Relaxed surfaces of N3LaCa (Cm)

Miller indices refer to the conventional cell with roughly a = 6.7 Å, b = 3.7 Å, c = 6.7 Å, beta = 113.9°. A slab's termination, or an adsorbate's site, needn't be the most stable one. Unless it was free, the lattice is the bulk crystal's, which may come from another functional.

A (111) slab (8 Ca, 8 La and 24 N atoms), relaxed in r2SCAN with the first 20 atoms held:
40
Lattice="7.5652 0 0 -0.7865 7.8355 0 0 0 23.5898" pbc="T T F"
N 0.037 3.435 10.408
N 3.82 3.435 10.408
N 2.935 4.304 10.436
N 6.718 4.304 10.436
N 2.99 7.805 10.439
N 6.772 7.805 10.439
Ca 1.777 1.864 10.453
Ca 5.56 1.864 10.453
La 1.213 6.133 10.594
La 4.996 6.133 10.594
N 2.026 1.523 12.996
N 5.809 1.523 12.996
N 1.141 2.392 13.024
N 4.924 2.392 13.024
N 1.196 5.893 13.027
N 4.978 5.893 13.027
Ca 2.98 7.787 13.041
Ca 6.762 7.787 13.041
La 3.202 4.221 13.182
La 6.984 4.221 13.182
N 1.777 5.26 7.801
N 5.559 5.26 7.801
N 0.929 6.136 7.789
N 4.712 6.136 7.789
La 0.002 0.275 8.002
La 3.784 0.275 8.002
Ca -0.292 3.653 7.988
Ca 3.49 3.653 7.988
N 1.836 1.804 8.076
N 5.619 1.804 8.076
N 3.053 3.886 15.534
N 6.836 3.886 15.534
Ca 1.206 5.863 15.518
Ca 4.988 5.863 15.518
La 1.388 2.258 15.63
La 5.17 2.258 15.63
N 3.11 0.435 15.733
N 6.893 0.435 15.733
N -0.582 7.401 15.671
N 3.201 7.402 15.671

A (20-1) slab (8 Ca, 8 La and 24 N atoms), relaxed in r2SCAN with the first 16 atoms held:
40
Lattice="3.6838 0 0 0 12.6235 0 0 0 28.6429" pbc="T T F"
N 0 6.17 12.055
N 1.842 12.482 12.055
Ca 1.842 4.584 12.984
Ca 0 10.896 12.984
N 0 2.618 13.174
N 1.842 8.93 13.174
N 0 3.276 14.225
N 1.842 9.588 14.225
La 1.842 0.981 14.418
La 0 7.293 14.418
N 1.842 5.987 15.354
N 0 12.299 15.354
Ca 0 4.401 16.283
Ca 1.842 10.713 16.283
N 1.842 2.435 16.473
N 0 8.747 16.473
La 1.842 1.179 7.972
La 0 7.489 7.972
N 0 0.063 8.817
N 1.842 6.373 8.818
N 1.842 2.757 9.726
N 0 9.068 9.725
Ca 0 4.755 9.967
Ca 1.842 11.066 9.967
N 1.842 3.379 10.874
N 0 9.691 10.874
La 0 1.294 11.124
La 1.842 7.606 11.123
N 1.842 3.044 17.566
N 0 9.356 17.566
La 0 0.823 17.711
La 1.842 7.135 17.711
N 0 5.712 18.428
N 1.842 12.024 18.428
Ca 1.842 4.384 19.346
Ca 0 10.696 19.346
N 0 2.361 20.062
N 1.842 8.673 20.062
N 0 3.147 20.888
N 1.842 9.459 20.888

A (10-1) slab (4 Ca, 4 La and 12 N atoms), relaxed in r2SCAN with the first 10 atoms held:
20
Lattice="3.6838 0 0 0 7.2845 0 0 0 25.4502" pbc="T T F"
N 0 0.336 10.678
La 1.842 5.598 11.046
N 0 4.009 11.289
Ca 1.842 2.175 11.399
N 0 0.447 11.914
N 1.842 5.963 13.537
La 0 3.941 13.904
N 1.842 2.352 14.147
Ca 0 0.518 14.258
N 1.842 6.074 14.772
N 1.842 1.984 7.738
La 0 7.264 8.313
N 1.842 5.672 8.549
Ca 0 3.835 8.66
N 1.842 2.071 8.988
N 0 4.357 16.431
La 1.842 2.253 16.707
N 0 0.761 16.755
Ca 1.842 6.235 17.01
N 0 4.546 17.653
